Relaxed structures: ZnAlPSe

In ZnAlPSe, every Zn atom was replaced by Mg, Ni or Cd. Each began in the structure of ZnAlPSe, and the atoms and the lattice relaxed within its symmetry.

ZnAlPSe (R3m), relaxed in LDA (VASP):
{"group": "R3m", "cell": {"a": 3.886, "c": 19.106}, "sites": [["Al", "3a", 0, 0, 0.4907], ["P", "3a", 0, 0, 0.1202], ["Se", "3a", 0, 0, 0.6178], ["Zn", "3a", 0, 0, 0.9995]]}

ZnAlPSe (R3m), relaxed in B1WC (VASP):
{"group": "R3m", "cell": {"a": 3.899, "c": 19.22}, "sites": [["Al", "3a", 0, 0, 0.5092], ["P", "3a", 0, 0, 0.8793], ["Se", "3a", 0, 0, 0.3829], ["Zn", "3a", 0, 0, 0.0003]]}

MgAlPSe (R3m), relaxed in PBEsol (our DFT code):
{"group": "R3m", "cell": {"a": 3.974, "c": 20.172}, "sites": [["Al", "3a", 0, 0, 0.5083], ["Mg", "3a", 0, 0, 0.0006], ["P", "3a", 0, 0, 0.8758], ["Se", "3a", 0, 0, 0.3871]]}

MgAlPSe (R3m), relaxed in LDA (VASP):
{"group": "R3m", "cell": {"a": 3.947, "c": 20.032}, "sites": [["Al", "3a", 0, 0, 0.4918], ["Mg", "3a", 0, 0, 0.9993], ["P", "3a", 0, 0, 0.124], ["Se", "3a", 0, 0, 0.6131]]}

MgAlPSe (R3m), relaxed in HSE06 (our DFT code):
{"group": "R3m", "cell": {"a": 3.982, "c": 20.185}, "sites": [["Al", "3a", 0, 0, 0.5082], ["Mg", "3a", 0, 0, 0.0008], ["P", "3a", 0, 0, 0.8758], ["Se", "3a", 0, 0, 0.3869]]}

NiAlPSe (R3m), relaxed in PBEsol (our DFT code):
{"group": "R3m", "cell": {"a": 3.84, "c": 18.017}, "sites": [["Al", "3a", 0, 0, 0.5091], ["Ni", "3a", 0, 0, 0.0062], ["P", "3a", 0, 0, 0.8845], ["Se", "3a", 0, 0, 0.3719]]}

NiAlPSe (R3m), relaxed in LDA (VASP):
{"group": "R3m", "cell": {"a": 3.818, "c": 17.837}, "sites": [["Al", "3a", 0, 0, 0.491], ["Ni", "3a", 0, 0, 0.9932], ["P", "3a", 0, 0, 0.1152], ["Se", "3a", 0, 0, 0.6287]]}

NiAlPSe (R3m), relaxed in HSE06 (our DFT code) (doubtful: it relaxed to a cell whose proportions differ from the given one's by over 8%):
{"group": "R3m", "cell": {"a": 3.949, "c": 17.063}, "sites": [["Al", "3a", 0, 0, 0.4907], ["Ni", "3a", 0, 0, 0.9876], ["P", "3a", 0, 0, 0.1158], ["Se", "3a", 0, 0, 0.6342]]}

CdAlPSe (R3m), relaxed in LDA (VASP):
{"group": "R3m", "cell": {"a": 3.987, "c": 20.208}, "sites": [["Al", "3a", 0, 0, 0.4909], ["Cd", "3a", 0, 0, 0.0023], ["P", "3a", 0, 0, 0.1249], ["Se", "3a", 0, 0, 0.6101]]}

CdAlPSe (R3m), relaxed in B1WC (VASP):
{"group": "R3m", "cell": {"a": 3.995, "c": 20.346}, "sites": [["Al", "3a", 0, 0, 0.5089], ["Cd", "3a", 0, 0, 0.9976], ["P", "3a", 0, 0, 0.8748], ["Se", "3a", 0, 0, 0.3905]]}

CdAlPSe (R3m), relaxed in HSE06 (our DFT code):
{"group": "R3m", "cell": {"a": 4.026, "c": 20.524}, "sites": [["Al", "3a", 0, 0, 0.5087], ["Cd", "3a", 0, 0, 0.9977], ["P", "3a", 0, 0, 0.8747], ["Se", "3a", 0, 0, 0.3907]]}

CdAlPSe (R3m), held on the lattice of ZnAlPSe, relaxed in LDA (VASP):
{"group": "R3m", "cell": {"a": 3.887, "c": 19.107}, "sites": [["Al", "3a", 0, 0, 0.4888], ["Cd", "3a", 0, 0, 0.002], ["P", "3a", 0, 0, 0.127], ["Se", "3a", 0, 0, 0.6104]]}

CdAlPSe (R3m), held on the lattice of ZnAlPSe, relaxed in HSE06 (our DFT code):
{"group": "R3m", "cell": {"a": 3.932, "c": 19.411}, "sites": [["Al", "3a", 0, 0, 0.5106], ["Cd", "3a", 0, 0, 0.9981], ["P", "3a", 0, 0, 0.8731], ["Se", "3a", 0, 0, 0.3901]]}
